Relaxed structures from a DFT study of C on Si's site next to interstitial H in Si3N4 (P63/m)

They can include metastable forms, forms that only their symmetry keeps from distorting, and reference structures, such as a clean host or a free molecule. Many lattices were held, and may come from another functional. Learned potentials proposed many of the starting structures, and made any amorphous part.

A supercell with the defect (1 C, 1 H, 48 N and 35 Si atoms, charge -3), relaxed in r2SCAN:
85
Lattice="3.8027 -6.5865 -5.8122 3.8027 6.5865 -5.8122 7.6055 0 5.8122" pbc="T T T"
N 6.249 -1.994 -9.449
N 6.662 2.154 -9.407
N 8.607 -2.125 -7.988
Si 5.396 -1.544 -8.014
Si 10.055 -1.164 -7.997
N 8.98 1.908 -7.982
Si 7.416 2.749 -7.59
N 5.831 2.527 -6.952
Si 7.817 -2.665 -6.553
Si 5.004 1.141 -6.581
Si 9.883 1.536 -6.56
Si 4.331 3.648 -6.602
N 6.223 -1.983 -6.543
N 10.028 -0.199 -6.538
C 7.887 2.887 -5.64
N 9.112 2.145 -5.153
N 7.745 4.345 -5.187
N 5.203 -4.625 -5.087
N 3.815 -2.197 -5.096
N 8.628 -2.166 -5.095
N 11.422 -2.177 -5.051
Si 5.394 -1.495 -5.092
Si 13.063 -1.534 -5.12
Si 10.046 -1.136 -5.087
N 5.222 0.222 -5.1
N 12.839 0.206 -5.062
H 7.078 2.413 -5.128
N 4.861 4.393 -5.087
Si 6.313 5.322 -5.106
Si 3.611 -3.931 -5.013
Si 7.808 -2.685 -3.651
N 2.408 -0.197 -3.665
N 9.968 -0.165 -3.651
Si 4.055 3.884 -3.656
N 6.263 6.336 -3.662
Si 5.993 -5.113 -3.631
N 7.589 -4.403 -3.638
N 10.349 -4.376 -3.584
N 6.237 -1.955 -3.64
Si 5.172 1.191 -3.611
Si 12.859 1.199 -3.583
Si 9.783 1.595 -3.646
N 3.74 2.188 -3.638
N 11.422 2.21 -3.592
N 6.383 2.251 -3.44
N 3.809 -2.159 -2.201
N 8.64 -2.189 -2.217
N 11.4 -2.203 -2.179
Si 5.386 -1.506 -2.178
Si 2.433 -1.136 -2.203
Si 10.023 -1.144 -2.21
N 12.77 0.148 -2.189
N 5.161 0.191 -2.158
N 8.897 1.949 -2.194
Si 7.318 2.691 -2.2
N 7.63 4.403 -2.152
Si 11.192 -3.916 -2.145
Si 9.252 5.033 -2.137
N 7.679 -4.396 -0.768
Si 7.851 -2.681 -0.751
N 6.297 -1.933 -0.755
Si 9.042 -5.45 -0.702
N 10.424 -4.412 -0.69
N 2.427 -0.221 -0.717
N 9.922 -0.242 -0.74
Si 5.195 1.173 -0.736
Si 2.22 1.492 -0.72
Si 9.649 1.482 -0.72
N 11.188 2.093 -0.651
N 3.802 2.204 -0.734
N 6.564 2.217 -0.669
N 10.097 4.566 -0.723
N 8.633 -2.188 0.71
Si 5.459 -1.492 0.711
Si 10.032 -1.173 0.718
N 5.244 0.228 0.737
N 8.861 1.905 0.76
Si 7.346 2.704 0.768
Si 7.827 -2.655 2.178
N 6.247 -1.958 2.172
Si 5.178 1.149 2.204
Si 9.783 1.515 2.168
N 8.571 -2.02 3.572
N 5.25 0.194 3.648
N 8.963 1.942 3.644

A supercell with the defect (1 C, 1 H, 48 N and 35 Si atoms, charge -3), relaxed in HSE06:
85
Lattice="3.8027 -6.5865 -5.8122 3.8027 6.5865 -5.8122 7.6055 0 5.8122" pbc="T T T"
N 6.252 -1.996 -9.45
N 6.663 2.155 -9.405
N 8.608 -2.127 -7.987
Si 5.397 -1.547 -8.016
Si 10.055 -1.163 -7.998
N 8.98 1.911 -7.982
Si 7.417 2.75 -7.586
N 5.83 2.521 -6.953
Si 7.819 -2.667 -6.552
Si 4.999 1.137 -6.58
Si 9.884 1.541 -6.561
Si 4.338 3.645 -6.603
N 6.224 -1.983 -6.544
N 10.025 -0.197 -6.539
C 7.892 2.893 -5.636
N 9.111 2.156 -5.156
N 7.749 4.341 -5.193
N 5.202 -4.626 -5.086
N 3.814 -2.198 -5.098
N 8.63 -2.166 -5.094
N 11.422 -2.176 -5.05
Si 5.394 -1.497 -5.093
Si 13.064 -1.534 -5.121
Si 10.047 -1.134 -5.088
N 5.217 0.219 -5.098
N 12.839 0.206 -5.059
H 7.078 2.415 -5.132
N 4.865 4.391 -5.087
Si 6.317 5.321 -5.107
Si 3.61 -3.931 -5.013
N 2.406 -0.197 -3.666
N 9.967 -0.161 -3.653
Si 4.059 3.881 -3.656
N 6.262 6.336 -3.663
Si 5.993 -5.112 -3.631
N 7.588 -4.404 -3.637
N 10.348 -4.378 -3.585
Si 7.809 -2.686 -3.65
N 6.237 -1.956 -3.64
Si 5.167 1.188 -3.609
Si 12.86 1.201 -3.579
Si 9.784 1.6 -3.647
N 3.737 2.186 -3.638
N 11.422 2.211 -3.591
N 6.375 2.251 -3.435
N 3.809 -2.159 -2.201
N 8.642 -2.188 -2.216
N 11.399 -2.203 -2.181
Si 5.386 -1.509 -2.178
Si 2.434 -1.136 -2.203
Si 10.025 -1.142 -2.211
N 12.768 0.145 -2.188
N 5.161 0.188 -2.156
N 8.896 1.952 -2.195
Si 7.313 2.692 -2.199
N 7.629 4.403 -2.151
Si 11.19 -3.916 -2.145
Si 9.252 5.032 -2.136
N 7.681 -4.396 -0.769
Si 7.854 -2.682 -0.75
N 6.299 -1.935 -0.756
Si 9.041 -5.452 -0.701
N 10.424 -4.414 -0.69
N 2.427 -0.221 -0.718
N 9.926 -0.24 -0.741
Si 5.193 1.171 -0.736
Si 2.22 1.493 -0.72
Si 9.649 1.486 -0.722
N 11.188 2.096 -0.652
N 3.801 2.203 -0.734
N 6.563 2.216 -0.669
N 10.098 4.568 -0.723
N 8.634 -2.187 0.711
Si 5.461 -1.494 0.71
Si 10.034 -1.172 0.717
N 5.242 0.227 0.737
N 8.86 1.907 0.76
Si 7.344 2.706 0.768
Si 7.828 -2.655 2.178
N 6.248 -1.957 2.172
Si 5.176 1.148 2.205
Si 9.78 1.516 2.168
N 8.574 -2.023 3.572
N 5.247 0.194 3.649
N 8.963 1.944 3.644

A supercell with the defect (1 C, 1 H, 48 N and 35 Si atoms, charge -3), relaxed in PBEsol:
85
Lattice="3.8027 -6.5865 -5.8122 3.8027 6.5865 -5.8122 7.6055 0 5.8122" pbc="T T T"
N 6.263 -2.011 -9.445
N 6.665 2.156 -9.386
N 8.618 -2.112 -7.985
Si 5.406 -1.559 -8.012
Si 10.066 -1.149 -7.997
N 8.974 1.914 -7.989
Si 7.401 2.74 -7.6
N 5.806 2.54 -6.962
Si 7.836 -2.668 -6.551
Si 4.989 1.138 -6.576
Si 9.879 1.553 -6.564
N 6.235 -1.994 -6.54
N 10.036 -0.184 -6.538
C 7.873 2.879 -5.642
N 9.095 2.164 -5.157
N 7.74 4.319 -5.2
N 5.197 -4.618 -5.088
N 3.819 -2.197 -5.098
N 8.648 -2.164 -5.094
Si 5.404 -1.506 -5.092
Si 13.076 -1.547 -5.113
Si 10.06 -1.122 -5.087
N 5.225 0.215 -5.098
H 7.045 2.395 -5.129
N 4.857 4.412 -5.092
Si 6.323 5.322 -5.111
Si 3.602 -3.928 -5.007
N 11.429 -2.174 -5.048
N 12.844 0.196 -5.05
Si 7.828 -2.69 -3.652
N 2.417 -0.186 -3.665
N 9.971 -0.148 -3.653
Si 4.082 3.876 -3.653
N 6.281 6.343 -3.668
Si 5.993 -5.107 -3.635
N 7.591 -4.407 -3.64
N 10.33 -4.374 -3.581
N 6.25 -1.966 -3.641
Si 5.163 1.184 -3.613
Si 12.857 1.195 -3.57
Si 9.776 1.612 -3.648
N 3.735 2.185 -3.636
N 11.422 2.21 -3.591
N 10.049 4.609 -3.641
N 6.35 2.293 -3.461
N 3.809 -2.165 -2.209
N 8.658 -2.188 -2.218
N 11.402 -2.203 -2.178
Si 5.393 -1.524 -2.182
Si 2.442 -1.128 -2.202
Si 10.037 -1.131 -2.213
N 12.766 0.138 -2.182
N 5.173 0.18 -2.164
N 8.876 1.953 -2.199
Si 7.296 2.699 -2.204
Si 11.175 -3.914 -2.141
N 7.633 4.405 -2.144
Si 9.26 5.018 -2.135
N 7.682 -4.398 -0.769
Si 7.87 -2.684 -0.752
N 6.306 -1.948 -0.758
Si 11.918 3.662 -0.791
Si 9.036 -5.463 -0.695
N 10.411 -4.411 -0.681
N 2.444 -0.212 -0.716
N 9.925 -0.232 -0.741
Si 5.187 1.158 -0.737
Si 2.217 1.502 -0.722
Si 9.63 1.491 -0.72
N 3.803 2.203 -0.737
N 6.547 2.221 -0.673
N 10.115 4.549 -0.721
N 11.174 2.099 -0.638
N 8.647 -2.186 0.712
Si 5.459 -1.515 0.706
Si 10.045 -1.162 0.718
N 5.241 0.209 0.735
N 8.838 1.904 0.762
Si 7.325 2.711 0.77
Si 7.84 -2.655 2.178
Si 5.169 1.132 2.206
Si 9.771 1.527 2.167
N 8.565 -1.995 3.574
N 8.95 1.946 3.645
N 5.254 0.18 3.653

A supercell with the defect (1 C, 1 H, 48 N and 35 Si atoms, charge -3), relaxed in RPBE:
85
Lattice="3.8027 -6.5865 -5.8122 3.8027 6.5865 -5.8122 7.6055 0 5.8122" pbc="T T T"
N 6.262 -2.005 -9.445
N 6.669 2.153 -9.388
N 8.612 -2.106 -7.985
Si 5.406 -1.555 -8.012
Si 10.064 -1.152 -7.997
N 8.97 1.904 -7.989
Si 7.403 2.739 -7.6
N 5.808 2.545 -6.958
Si 7.833 -2.666 -6.552
Si 4.993 1.143 -6.576
Si 9.877 1.547 -6.563
N 6.235 -1.99 -6.541
N 10.033 -0.188 -6.537
C 7.869 2.87 -5.645
N 9.096 2.15 -5.154
N 7.736 4.321 -5.192
N 5.196 -4.624 -5.088
N 3.821 -2.196 -5.098
N 8.643 -2.161 -5.094
Si 5.406 -1.5 -5.092
Si 13.076 -1.544 -5.114
Si 10.058 -1.124 -5.086
N 5.24 0.221 -5.1
N 12.848 0.198 -5.051
H 7.054 2.387 -5.136
N 4.85 4.419 -5.092
Si 6.318 5.322 -5.11
Si 3.605 -3.928 -5.007
N 11.43 -2.174 -5.048
Si 7.825 -2.689 -3.651
N 2.417 -0.188 -3.666
N 9.968 -0.153 -3.652
Si 4.078 3.879 -3.653
N 6.278 6.341 -3.667
Si 5.991 -5.111 -3.634
N 7.589 -4.407 -3.639
N 10.333 -4.375 -3.581
N 6.251 -1.96 -3.641
Si 5.169 1.189 -3.614
Si 12.86 1.196 -3.571
Si 9.777 1.606 -3.646
N 3.735 2.186 -3.636
N 11.422 2.21 -3.589
N 10.048 4.613 -3.641
N 6.355 2.296 -3.463
N 3.811 -2.164 -2.212
N 8.654 -2.187 -2.217
N 11.403 -2.203 -2.178
Si 5.394 -1.519 -2.182
Si 2.44 -1.129 -2.202
Si 10.034 -1.135 -2.212
N 12.773 0.141 -2.181
N 5.178 0.184 -2.165
N 8.874 1.944 -2.199
Si 7.298 2.698 -2.204
Si 11.178 -3.916 -2.141
N 7.634 4.405 -2.144
Si 9.26 5.021 -2.134
N 7.68 -4.399 -0.768
Si 7.867 -2.683 -0.751
N 6.307 -1.941 -0.757
Si 11.915 3.665 -0.791
Si 9.038 -5.461 -0.696
N 10.415 -4.413 -0.681
N 2.441 -0.213 -0.716
N 9.92 -0.236 -0.741
Si 5.189 1.16 -0.738
Si 2.216 1.5 -0.722
Si 9.629 1.486 -0.72
N 3.803 2.203 -0.736
N 6.55 2.22 -0.672
N 10.115 4.554 -0.721
N 11.172 2.098 -0.639
N 8.644 -2.186 0.713
Si 5.457 -1.513 0.707
Si 10.042 -1.165 0.718
N 5.245 0.211 0.735
N 8.836 1.895 0.762
Si 7.328 2.709 0.77
Si 7.837 -2.654 2.18
Si 5.171 1.134 2.206
Si 9.772 1.523 2.167
N 8.557 -1.986 3.575
N 8.949 1.94 3.645
N 5.259 0.182 3.653
